Relaxed structures from a DFT study of these cases:
- an O vacancy with 2 N in place of 2 O beside it near the interface of amorphous HfO2 on amorphous InGa3Zn2O8
- an O vacancy near the interface of amorphous HfO2 on amorphous InGa3Zn2O8

They can include metastable forms and reference structures, such as a clean host or a free molecule. Learned potentials proposed many of the starting structures, and made any amorphous part.

A periodic cell (Ga30Hf40In10N2O157Zn20, charge +1, net moment 1 μB), relaxed in r2SCAN:
259
Lattice="11 0 0 0 11 0 0 0 25.96" pbc="T T T"
O 6.356 8.334 -0.002
Ga 0.891 4.82 0.232
O 0.655 1.309 0.376
Ga 1.849 9.318 0.555
O 4.555 5.706 0.723
O 4.309 10.977 0.67
O 0.618 7.977 0.795
O 3.5 8.435 0.911
Zn 4.796 1.876 1.003
O 10.291 5.796 0.973
In 9.755 2.432 1.1
O 7.696 9.954 1.329
Zn 7.297 0.847 1.718
O 1.865 5.494 1.706
O 7.209 5.852 1.707
Zn 7.117 7.954 1.798
In 9.797 9.827 1.829
O 1.05 10.336 1.919
Ga 1.424 1.283 2.121
O 6.247 2.607 2.148
Zn 5.753 4.561 2.111
Ga 4.529 9.762 2.1
O 3.179 2.017 2.179
Ga 0.531 6.761 2.287
O 9.089 7.787 2.303
O 0.615 3.035 2.367
O 9.351 0.857 2.473
Ga 8.92 5.584 2.528
In 3.49 6.767 2.466
O 8.911 3.704 2.564
Zn 2.672 3.829 2.715
O 5.262 8.072 2.857
O 5.783 0.051 2.989
O 1.723 7.852 3.171
O 4.271 4.917 3.382
O 3.354 10.151 3.471
Zn 7.584 2.831 3.647
O 10.603 5.79 3.576
Zn 4.071 0.992 3.704
Ga 1.507 9.66 3.719
Ga 0.198 4.064 3.882
O 1.178 0.749 4.034
O 10.323 9.646 3.981
O 8.167 6.077 4.253
In 10.093 0.798 4.505
In 9.096 7.948 4.473
Ga 6.771 10.657 4.469
O 1.928 4.281 4.562
Ga 5.482 7.903 4.71
O 7.138 8.895 4.679
O 8.024 1.008 4.917
O 3.482 6.926 4.88
O 10.275 2.955 5.02
O 6.604 3.578 5.079
Ga 3.486 5.08 5.161
O 3.687 1.95 5.261
Ga 7.213 5.214 5.517
O 1.637 9.375 5.591
O 5.89 6.452 5.715
O 5.889 0.255 5.97
In 1.908 1.196 5.989
Zn 5.067 2.897 6.137
Ga 2.796 8.09 6.107
O 4.609 8.732 6.336
O 9.753 7.911 6.442
O 10.816 0.321 6.551
Zn 0.028 9.323 6.697
Ga 7.452 1.145 6.758
Ga 10.477 3.404 6.789
O 4.09 4.525 6.825
Ga 4.771 10.417 7.128
O 7.922 5.249 7.237
O 10.529 5.162 7.236
O 1.082 2.629 7.28
O 3.05 0.024 7.404
Zn 5.67 7.261 7.411
O 9.085 2.338 7.521
O 6.294 2.346 7.561
Ga 9.099 6.655 7.616
O 2.067 7.534 7.707
O 8.308 10.781 7.757
Zn 0.936 5.987 8.098
Ga 9.911 0.669 8.18
O 7.395 7.698 8.249
In 7.673 3.648 8.602
Ga 4.234 4.688 8.73
O 0.422 9.802 8.672
O 5.776 10.48 8.65
Zn 1.916 2.478 8.922
O 4.556 6.683 8.879
Ga 7.442 9.482 8.868
Ga 2.229 10.287 8.889
Zn 5.455 1.586 9.231
O 3.817 2.906 9.217
O 10.221 6.942 9.165
O 2.37 5.473 9.421
Ga 2.873 7.417 9.461
O 6.003 4.66 9.575
O 3.511 9.186 9.619
O 2.028 0.702 9.995
O 9.951 1.055 10.001
O 7.196 2.076 10.046
Ga 10.734 8.657 10.003
O 8.963 9.367 10.103
In 6.344 6.68 10.184
O 8.805 4.268 10.284
O 6.419 8.9 10.517
O 1.205 3.014 10.649
Ga 9.602 5.905 10.672
O 1.379 7.83 10.653
Ga 4.861 9.973 10.732
O 4.831 0.801 10.876
Ga 8.369 1.079 11.026
Ga 1.7 4.782 11.036
Zn 0.52 0.35 11.079
O 8.175 6.91 11.182
In 3.259 2.05 11.327
Zn 7.201 3.595 11.43
Ga 7.976 8.844 11.646
N 10.983 5.247 11.712
In 10.37 3.121 11.809
O 3.291 4.14 11.8
O 5.052 6.76 11.838
O 0.011 9.534 11.88
O 7.781 10.79 12.194
O 8.457 2.369 12.436
Ga 4.585 5.169 12.515
O 4.555 9.536 12.489
Ga 1.134 8.131 12.594
O 10.854 1.164 12.676
O 6.08 4.118 12.827
O 2.621 1.002 13.001
O 2.207 6.547 13
Zn 5.67 8.113 13.164
O 7.577 8.348 13.361
Zn 10.117 10.454 13.356
O 0.833 3.55 13.525
O 10.596 7.387 13.569
Zn 3.408 10.335 13.716
Hf 0.539 5.523 13.787
Hf 7.16 0.689 14.061
Hf 1.209 1.722 14.237
O 2.071 8.769 14.192
O 5.443 1.907 14.395
O 4.37 5.329 14.406
Zn 8.915 7.575 14.496
O 8.744 10.533 14.713
Hf 3.242 7.047 14.803
Hf 5.706 3.898 14.885
O 4.997 8.029 14.982
O 0.407 10.899 15.122
O 6.019 10.625 15.334
O 8 1.986 15.374
O 10.525 2.261 15.379
N 10.152 5.469 15.426
O 1.825 5.663 15.416
O 2.555 2.341 15.636
O 3.211 10.692 15.639
O 7.284 4.813 15.666
Hf 9.113 3.716 15.991
Hf 9.64 0.677 16.115
Hf 4.562 1.133 16.127
O 7.971 7.68 16.212
Hf 1.514 9.542 16.256
Hf 6.21 8.862 16.48
O 4.981 3.287 16.648
O 2.723 7.79 16.66
O 10.95 7.952 16.659
Hf 0.659 6.059 17.012
O 0.097 3.947 17.082
Hf 1.972 3.03 17.392
O 5.503 7.154 17.493
O 10.366 10.316 17.502
O 5.94 1.086 17.626
Hf 7.058 5.783 17.618
O 8.605 4.305 17.758
Hf 9.249 8.47 17.773
O 7.672 9.79 17.75
O 9.419 1.786 17.867
O 3.482 1.788 18.04
O 2.224 10.067 17.994
O 2.264 4.916 18.055
O 5.099 9.594 18.086
Hf 3.715 8.069 18.485
O 0.948 1.764 18.594
Hf 5.352 2.785 18.734
O 8.317 6.876 18.721
O 6.105 4.666 18.882
O 10.807 5.728 18.905
Hf 10.157 3.584 18.965
O 1.714 7.565 19.101
Hf 10.171 0.409 19.238
Hf 6.487 10.908 19.248
Hf 2.759 0.42 19.438
O 10.193 8.437 19.568
O 3.888 6.432 19.722
O 6.995 2.06 19.775
Hf 1.802 5.671 19.952
O 4.722 0.893 20.054
O 8.454 10.752 20.107
O 3.329 9.428 20.169
O 0.805 3.879 20.32
O 8.913 4.483 20.267
O 0.83 10.803 20.266
O 4.389 3.447 20.435
O 9.902 2.053 20.489
Hf 9.512 6.458 20.476
Hf 0.998 8.778 20.606
O 6.221 9.735 20.981
O 2.439 1.659 21.139
Hf 7.678 3.199 21.291
Hf 4.698 5.32 21.273
O 0.428 6.774 21.312
O 8.116 7.665 21.32
Hf 0.608 2.265 21.565
O 6.668 4.896 21.816
O 2.66 5.557 21.788
Hf 8.18 9.607 21.83
Hf 4.44 9.04 21.913
Hf 4.292 2.001 22.013
O 10.333 9.45 21.975
O 5.337 7.166 22.054
O 2.331 8.41 22.203
O 6.292 2.124 22.515
O 9.157 5.668 22.458
O 4.265 10.961 22.545
O 4.277 3.961 22.925
Hf 7.28 6.644 22.934
O 8.742 2.798 22.968
O 0.507 3.467 23.136
Hf 1.652 6.742 23.135
O 0.486 0.913 23.237
O 7.28 8.66 23.503
O 8.723 10.739 23.516
Hf 10.719 10.136 23.792
Hf 9.675 4.378 23.911
O 3.206 1.709 24.045
O 0.336 8.173 23.991
O 4.334 8.915 24.043
Hf 7.152 2.167 24.427
O 5.842 5.918 24.445
O 3.15 6.339 24.416
O 0.341 5.766 24.547
Hf 3.948 10.854 24.58
O 6.106 0.281 24.694
Hf 1.303 2.176 24.679
O 8.533 6.487 24.715
Hf 4.176 4.449 24.834
O 1.943 10.257 24.951
O 8.061 3.89 25.099
Hf 7.53 9.934 25.163
O 5.459 2.968 25.409
Hf 10.207 7.332 25.434
Hf 4.689 7.427 25.362
O 10.704 3.474 25.536
O 2.359 3.808 25.505
O 9.641 9.393 25.548
Zn 7.225 5.458 25.817
O 8.25 1.244 25.894

A periodic cell (Ga30Hf40In10N2O157Zn20), relaxed in r2SCAN:
259
Lattice="11 0 0 0 11 0 0 0 25.96" pbc="T T T"
O 6.343 8.339 0.001
Ga 0.884 4.816 0.215
O 0.642 1.307 0.378
Ga 1.84 9.313 0.553
O 4.553 5.704 0.725
O 4.314 10.969 0.661
O 0.601 7.977 0.793
O 3.491 8.43 0.908
Zn 4.788 1.87 0.996
O 10.282 5.793 0.967
In 9.743 2.423 1.093
O 7.688 9.954 1.326
Zn 7.287 0.844 1.715
O 1.858 5.488 1.69
O 7.204 5.845 1.703
Zn 7.107 7.949 1.796
In 9.787 9.821 1.826
O 1.039 10.332 1.916
Ga 1.413 1.279 2.123
O 6.24 2.596 2.144
Zn 5.75 4.551 2.107
Ga 4.526 9.757 2.094
O 3.171 2.009 2.172
Ga 0.526 6.752 2.279
O 9.074 7.781 2.302
O 0.607 3.029 2.372
O 9.343 0.853 2.473
Ga 8.913 5.574 2.527
In 3.487 6.758 2.459
O 8.896 3.694 2.554
Zn 2.661 3.823 2.705
O 5.259 8.067 2.85
O 5.775 0.044 2.996
O 1.716 7.843 3.164
O 4.265 4.902 3.371
O 3.344 10.146 3.457
Zn 7.579 2.82 3.649
O 10.599 5.781 3.567
Zn 4.06 0.985 3.703
Ga 1.498 9.654 3.714
Ga 0.194 4.057 3.888
O 1.174 0.748 4.035
O 10.318 9.639 3.974
O 8.169 6.058 4.257
In 10.09 0.791 4.509
In 9.087 7.939 4.47
Ga 6.758 10.65 4.481
O 1.926 4.285 4.553
Ga 5.475 7.89 4.706
O 7.131 8.886 4.673
O 8.019 0.994 4.926
O 3.497 6.921 4.856
O 10.254 2.958 5.021
O 6.59 3.571 5.068
Ga 3.491 5.07 5.154
O 3.683 1.945 5.26
Ga 7.217 5.194 5.527
O 1.64 9.367 5.581
O 5.9 6.442 5.71
O 5.887 0.235 5.991
In 1.909 1.187 6.003
Zn 5.066 2.883 6.149
Ga 2.794 8.074 6.09
O 4.605 8.719 6.331
O 9.765 7.889 6.426
O 10.82 0.315 6.543
Zn 0.035 9.305 6.694
Ga 7.465 1.117 6.778
Ga 10.457 3.392 6.797
O 4.094 4.522 6.813
O 7.929 5.217 7.246
Ga 4.762 10.394 7.151
O 1.075 2.635 7.271
O 10.526 5.146 7.267
O 3.046 0.021 7.416
Zn 5.697 7.252 7.405
O 9.087 2.31 7.539
O 6.306 2.332 7.56
Ga 9.107 6.641 7.613
O 2.061 7.491 7.668
O 8.329 10.745 7.757
Ga 9.934 0.626 8.202
Zn 0.925 5.96 8.166
O 7.425 7.677 8.23
In 7.678 3.622 8.637
O 5.802 10.447 8.65
Ga 4.208 4.673 8.731
O 0.399 9.813 8.65
O 4.574 6.681 8.857
Ga 7.466 9.447 8.878
Ga 2.202 10.326 8.918
Zn 1.833 2.541 8.954
Zn 5.446 1.595 9.213
O 3.785 2.883 9.162
O 10.217 6.954 9.166
O 2.394 5.469 9.442
Ga 2.898 7.421 9.398
O 5.985 4.635 9.561
O 3.515 9.202 9.559
O 1.932 0.735 10.006
O 9.926 1.036 10.015
Ga 10.745 8.693 10.03
O 7.185 2.051 10.065
O 8.956 9.353 10.141
In 6.331 6.642 10.195
O 8.795 4.239 10.34
O 6.422 8.849 10.498
O 1.423 7.832 10.562
O 1.198 3.085 10.684
Ga 9.585 5.907 10.656
Ga 4.886 9.954 10.68
O 4.789 0.775 10.81
Ga 8.355 1.009 11.039
Ga 1.744 4.845 11.137
Zn 0.454 0.385 11.192
O 8.157 6.891 11.183
In 3.236 2.04 11.267
Zn 7.175 3.525 11.491
O 3.359 4.106 11.745
N 10.984 5.309 11.687
Ga 7.95 8.808 11.682
O 5.061 6.755 11.85
O 0.109 9.567 11.823
In 10.33 3.191 11.86
O 7.675 10.722 12.18
O 4.557 9.499 12.425
O 8.379 2.257 12.471
Ga 4.58 5.166 12.515
Ga 1.314 8.119 12.468
O 10.856 1.33 12.722
O 6.117 4.197 12.867
O 2.274 6.497 12.88
O 2.696 0.995 12.979
Zn 5.657 8.123 13.18
O 7.594 8.249 13.411
O 10.768 7.681 13.534
O 0.906 3.676 13.573
Zn 10.253 9.595 13.702
Zn 3.486 10.352 13.677
Hf 0.294 5.641 13.77
Hf 7.345 0.704 14.034
Hf 1.258 1.805 14.123
O 2.209 8.757 14.119
O 5.632 1.928 14.438
O 4.252 5.257 14.397
Zn 8.449 6.874 14.442
N 9.494 5.281 14.564
Hf 3.196 6.979 14.729
O 8.877 10.538 14.704
Hf 5.674 3.927 14.912
O 4.965 7.963 14.989
O 0.484 10.829 15.067
O 8.327 2.031 15.288
O 6.118 10.615 15.3
O 1.582 5.841 15.385
O 2.727 2.3 15.531
O 3.323 10.624 15.63
O 10.999 2.279 15.742
O 7.12 4.88 15.776
Hf 9.25 3.829 15.884
Hf 9.797 0.725 16.085
Hf 4.603 1.157 16.083
Hf 1.645 9.547 16.156
O 7.86 7.632 16.273
Hf 6.17 8.869 16.467
O 4.99 3.277 16.673
O 2.715 7.709 16.677
O 10.931 7.948 16.678
O 0.066 4.289 17.007
Hf 1.783 2.998 17.167
Hf 0.951 6.298 17.252
O 10.192 10.338 17.516
O 5.898 1.088 17.629
O 5.449 7.16 17.559
O 8.637 4.412 17.671
Hf 7.021 5.78 17.676
Hf 9.19 8.449 17.74
O 7.571 9.723 17.825
O 9.4 1.831 17.861
O 3.374 1.826 17.984
O 2.102 10.112 17.952
O 2.298 4.785 18.106
O 5.016 9.613 18.067
Hf 3.755 8.026 18.497
O 0.86 1.879 18.576
Hf 5.253 2.787 18.724
O 8.306 6.883 18.768
Hf 10.139 3.652 18.906
O 6.058 4.658 18.969
O 10.839 5.743 18.971
O 1.71 7.455 19.014
Hf 10.072 0.456 19.22
Hf 6.431 10.896 19.234
Hf 2.689 0.472 19.38
O 10.207 8.414 19.539
O 6.92 2.047 19.766
O 3.88 6.435 19.777
O 4.641 0.894 20.024
Hf 1.815 5.572 20.027
O 3.246 9.407 20.131
O 8.398 10.764 20.121
O 8.873 4.499 20.22
O 0.761 10.831 20.221
O 4.295 3.441 20.444
O 0.739 3.885 20.397
O 9.811 2.094 20.489
Hf 9.519 6.464 20.473
Hf 0.984 8.787 20.545
O 6.173 9.717 20.971
O 2.383 1.644 21.136
Hf 7.69 3.162 21.244
Hf 4.739 5.29 21.263
O 0.461 6.787 21.31
O 8.114 7.667 21.333
Hf 0.543 2.231 21.555
O 6.688 4.875 21.827
O 2.679 5.543 21.84
Hf 8.143 9.603 21.822
Hf 4.393 9.023 21.894
Hf 4.255 1.987 21.995
O 10.323 9.442 21.951
O 5.333 7.156 22.059
O 2.305 8.429 22.192
O 9.17 5.659 22.45
O 6.27 2.107 22.488
O 4.234 10.943 22.527
O 4.295 3.944 22.929
Hf 7.274 6.637 22.928
O 8.724 2.779 22.96
O 0.482 3.432 23.142
Hf 1.648 6.76 23.134
O 0.466 0.894 23.241
O 7.261 8.657 23.507
O 8.708 10.73 23.503
Hf 10.694 10.12 23.77
Hf 9.667 4.358 23.894
O 3.191 1.696 24.031
O 0.323 8.17 23.993
O 4.318 8.904 24.029
Hf 7.132 2.164 24.401
O 5.832 5.914 24.447
O 3.134 6.34 24.435
O 0.331 5.761 24.536
Hf 3.94 10.844 24.567
O 6.092 0.275 24.672
Hf 1.291 2.162 24.672
O 8.518 6.488 24.709
Hf 4.167 4.448 24.824
O 1.942 10.253 24.953
O 8.045 3.885 25.08
Hf 7.517 9.932 25.159
O 5.446 2.964 25.406
Hf 10.194 7.322 25.429
Hf 4.681 7.423 25.357
O 10.692 3.472 25.536
O 2.35 3.797 25.492
O 9.623 9.383 25.54
Zn 7.218 5.449 25.812
O 8.23 1.24 25.88

A periodic cell (Ga30Hf40In10N2O157Zn20, charge +1, net moment 1 μB), relaxed in r2SCAN:
259
Lattice="11 0 0 0 11 0 0 0 25.96" pbc="T T T"
Ga 0.877 4.816 0.232
O 0.633 1.304 0.376
Ga 1.842 9.311 0.556
O 4.554 5.703 0.722
O 4.313 10.969 0.662
O 0.613 7.967 0.791
O 3.494 8.43 0.911
Zn 4.788 1.869 1.002
O 10.28 5.791 0.974
In 9.737 2.423 1.093
O 7.686 9.956 1.329
Zn 7.284 0.844 1.719
O 1.858 5.491 1.7
O 7.204 5.847 1.705
Zn 7.11 7.951 1.794
In 9.786 9.827 1.828
O 1.037 10.331 1.914
Ga 1.41 1.281 2.119
O 6.241 2.594 2.15
Zn 5.758 4.55 2.119
Ga 4.527 9.755 2.096
O 3.168 2.01 2.17
Ga 0.527 6.756 2.287
O 9.081 7.786 2.295
O 0.608 3.035 2.365
O 9.338 0.856 2.474
Ga 8.913 5.573 2.527
In 3.486 6.76 2.463
O 8.897 3.695 2.555
Zn 2.663 3.823 2.708
O 5.262 8.066 2.85
O 5.775 0.041 2.997
O 1.715 7.847 3.173
O 4.268 4.902 3.372
O 3.344 10.146 3.458
Zn 7.586 2.816 3.65
O 10.597 5.784 3.574
Zn 4.063 0.985 3.694
Ga 1.497 9.659 3.712
Ga 0.196 4.059 3.884
O 1.171 0.749 4.029
O 10.32 9.641 3.978
O 8.165 6.064 4.254
In 10.089 0.793 4.507
In 9.093 7.939 4.466
Ga 6.76 10.646 4.479
O 1.926 4.284 4.557
Ga 5.485 7.886 4.702
O 7.137 8.884 4.677
O 8.021 0.992 4.925
O 3.498 6.919 4.857
O 10.254 2.956 5.014
O 6.601 3.568 5.072
Ga 3.493 5.068 5.152
O 3.687 1.94 5.254
Ga 7.218 5.196 5.523
O 1.647 9.384 5.585
O 5.897 6.438 5.711
O 5.892 0.234 5.992
In 1.914 1.177 5.988
Zn 5.073 2.876 6.133
Ga 2.8 8.085 6.077
O 4.61 8.719 6.332
O 9.77 7.89 6.426
O 10.819 0.315 6.549
Zn 0.033 9.312 6.686
Ga 7.464 1.119 6.771
Ga 10.468 3.387 6.786
O 4.099 4.512 6.811
Ga 4.766 10.394 7.147
O 7.924 5.223 7.247
O 1.087 2.632 7.255
O 10.52 5.142 7.255
O 3.054 0.032 7.421
Zn 5.698 7.255 7.403
O 9.093 2.314 7.535
O 6.306 2.333 7.559
Ga 9.106 6.642 7.606
O 2.072 7.5 7.663
O 8.325 10.752 7.764
Zn 0.943 5.966 8.089
Ga 9.928 0.637 8.198
O 7.425 7.675 8.236
In 7.686 3.622 8.623
Ga 4.227 4.668 8.715
O 0.412 9.802 8.656
O 5.797 10.443 8.657
Zn 1.87 2.492 8.921
O 4.579 6.668 8.859
Ga 7.468 9.447 8.872
Ga 2.212 10.312 8.908
Zn 5.455 1.582 9.208
O 3.797 2.886 9.186
O 10.222 6.949 9.16
O 2.391 5.459 9.398
Ga 2.902 7.413 9.395
O 5.998 4.627 9.576
O 3.518 9.191 9.562
O 1.957 0.717 10.011
O 9.929 1.04 10.018
Ga 10.754 8.674 10.018
O 7.194 2.048 10.053
O 8.967 9.349 10.136
In 6.335 6.641 10.195
O 8.815 4.231 10.33
O 6.427 8.844 10.5
O 1.167 3.057 10.631
Ga 9.59 5.906 10.638
O 1.431 7.81 10.581
Ga 4.889 9.954 10.672
O 4.81 0.777 10.822
Ga 8.352 1.011 11.038
Ga 1.713 4.801 11.032
Zn 0.464 0.366 11.171
O 8.164 6.88 11.195
In 3.249 2.032 11.268
Zn 7.144 3.518 11.459
N 10.99 5.299 11.681
Ga 7.958 8.811 11.665
In 10.323 3.15 11.79
O 3.294 4.108 11.767
O 5.044 6.748 11.842
O 0.11 9.555 11.828
O 7.673 10.729 12.177
O 4.552 9.496 12.418
O 8.381 2.281 12.464
Ga 4.55 5.162 12.505
Ga 1.31 8.139 12.48
O 10.854 1.307 12.702
O 6.082 4.176 12.842
O 2.253 6.51 12.933
O 2.688 0.999 12.98
Zn 5.652 8.117 13.164
O 7.588 8.276 13.395
O 0.819 3.648 13.595
O 10.743 7.662 13.553
Hf 0.428 5.623 13.722
Zn 10.262 9.619 13.685
Zn 3.493 10.357 13.671
Hf 7.326 0.685 14.031
Hf 1.232 1.764 14.127
O 2.209 8.761 14.125
O 5.617 1.922 14.428
O 4.264 5.275 14.396
Zn 8.537 7.027 14.452
N 9.541 5.4 14.672
O 8.869 10.527 14.697
Hf 3.221 7.001 14.761
Hf 5.669 3.912 14.894
O 4.98 7.978 14.985
O 0.475 10.824 15.053
O 8.308 2.014 15.298
O 6.11 10.613 15.297
O 1.606 5.828 15.402
O 2.703 2.3 15.518
O 3.314 10.629 15.624
O 7.184 4.792 15.745
O 10.977 2.261 15.751
Hf 9.204 3.772 15.96
Hf 9.784 0.699 16.088
Hf 4.586 1.168 16.084
Hf 1.649 9.559 16.166
O 7.865 7.633 16.267
Hf 6.168 8.882 16.481
O 4.974 3.279 16.652
O 2.715 7.726 16.688
O 10.902 7.916 16.672
O 0.039 4.311 16.974
Hf 1.771 3.006 17.158
Hf 0.957 6.301 17.27
O 5.449 7.147 17.543
O 10.207 10.333 17.519
O 5.88 1.085 17.625
Hf 7.024 5.781 17.65
O 8.639 4.397 17.701
O 9.386 1.845 17.84
Hf 9.19 8.448 17.761
O 7.576 9.73 17.819
O 2.091 10.145 17.947
O 3.356 1.835 17.981
O 2.281 4.78 18.112
O 5.019 9.598 18.077
Hf 3.762 8.01 18.519
O 0.83 1.923 18.575
Hf 5.247 2.79 18.723
O 8.3 6.868 18.761
Hf 10.169 3.656 18.94
O 6.078 4.639 18.907
O 10.842 5.735 18.977
O 1.713 7.457 19.017
Hf 10.073 0.473 19.217
Hf 6.433 10.908 19.246
Hf 2.696 0.477 19.391
O 10.205 8.404 19.543
O 6.917 2.044 19.762
O 3.881 6.417 19.789
O 4.639 0.897 20.022
Hf 1.814 5.576 20.046
O 3.243 9.409 20.128
O 8.406 10.766 20.115
O 8.882 4.495 20.234
O 0.758 10.842 20.213
O 0.742 3.892 20.42
O 9.817 2.097 20.489
O 4.325 3.457 20.456
Hf 9.514 6.463 20.487
Hf 0.979 8.794 20.562
O 6.176 9.731 20.976
O 2.384 1.66 21.131
Hf 7.675 3.169 21.25
Hf 4.718 5.299 21.323
O 0.459 6.79 21.313
O 8.111 7.673 21.328
Hf 0.541 2.226 21.574
O 6.682 4.885 21.825
Hf 8.149 9.608 21.826
O 2.665 5.543 21.86
Hf 4.391 9.035 21.903
Hf 4.25 1.998 22.012
O 10.333 9.447 21.951
O 5.33 7.171 22.066
O 2.301 8.433 22.194
O 6.264 2.114 22.49
O 9.168 5.671 22.454
O 4.227 10.953 22.528
Hf 7.279 6.647 22.937
O 8.716 2.792 22.957
O 4.285 3.949 22.95
O 0.472 0.894 23.244
O 0.477 3.434 23.15
Hf 1.64 6.766 23.155
O 7.273 8.661 23.508
O 8.716 10.733 23.504
Hf 10.699 10.122 23.781
Hf 9.661 4.366 23.904
O 3.187 1.701 24.035
O 0.312 8.171 23.997
O 4.319 8.912 24.031
Hf 7.127 2.167 24.407
O 5.832 5.92 24.444
O 3.132 6.348 24.441
O 0.327 5.763 24.547
Hf 3.937 10.85 24.573
O 6.089 0.278 24.668
Hf 1.287 2.17 24.68
O 8.519 6.478 24.714
Hf 4.162 4.454 24.855
O 1.939 10.25 24.954
O 8.045 3.881 25.091
Hf 7.52 9.943 25.165
O 5.444 2.964 25.412
Hf 10.188 7.325 25.443
Hf 4.685 7.431 25.359
O 10.688 3.474 25.539
O 2.345 3.799 25.507
O 9.626 9.388 25.547
Zn 7.211 5.446 25.815
O 8.225 1.233 25.877
O 6.347 8.343 25.957
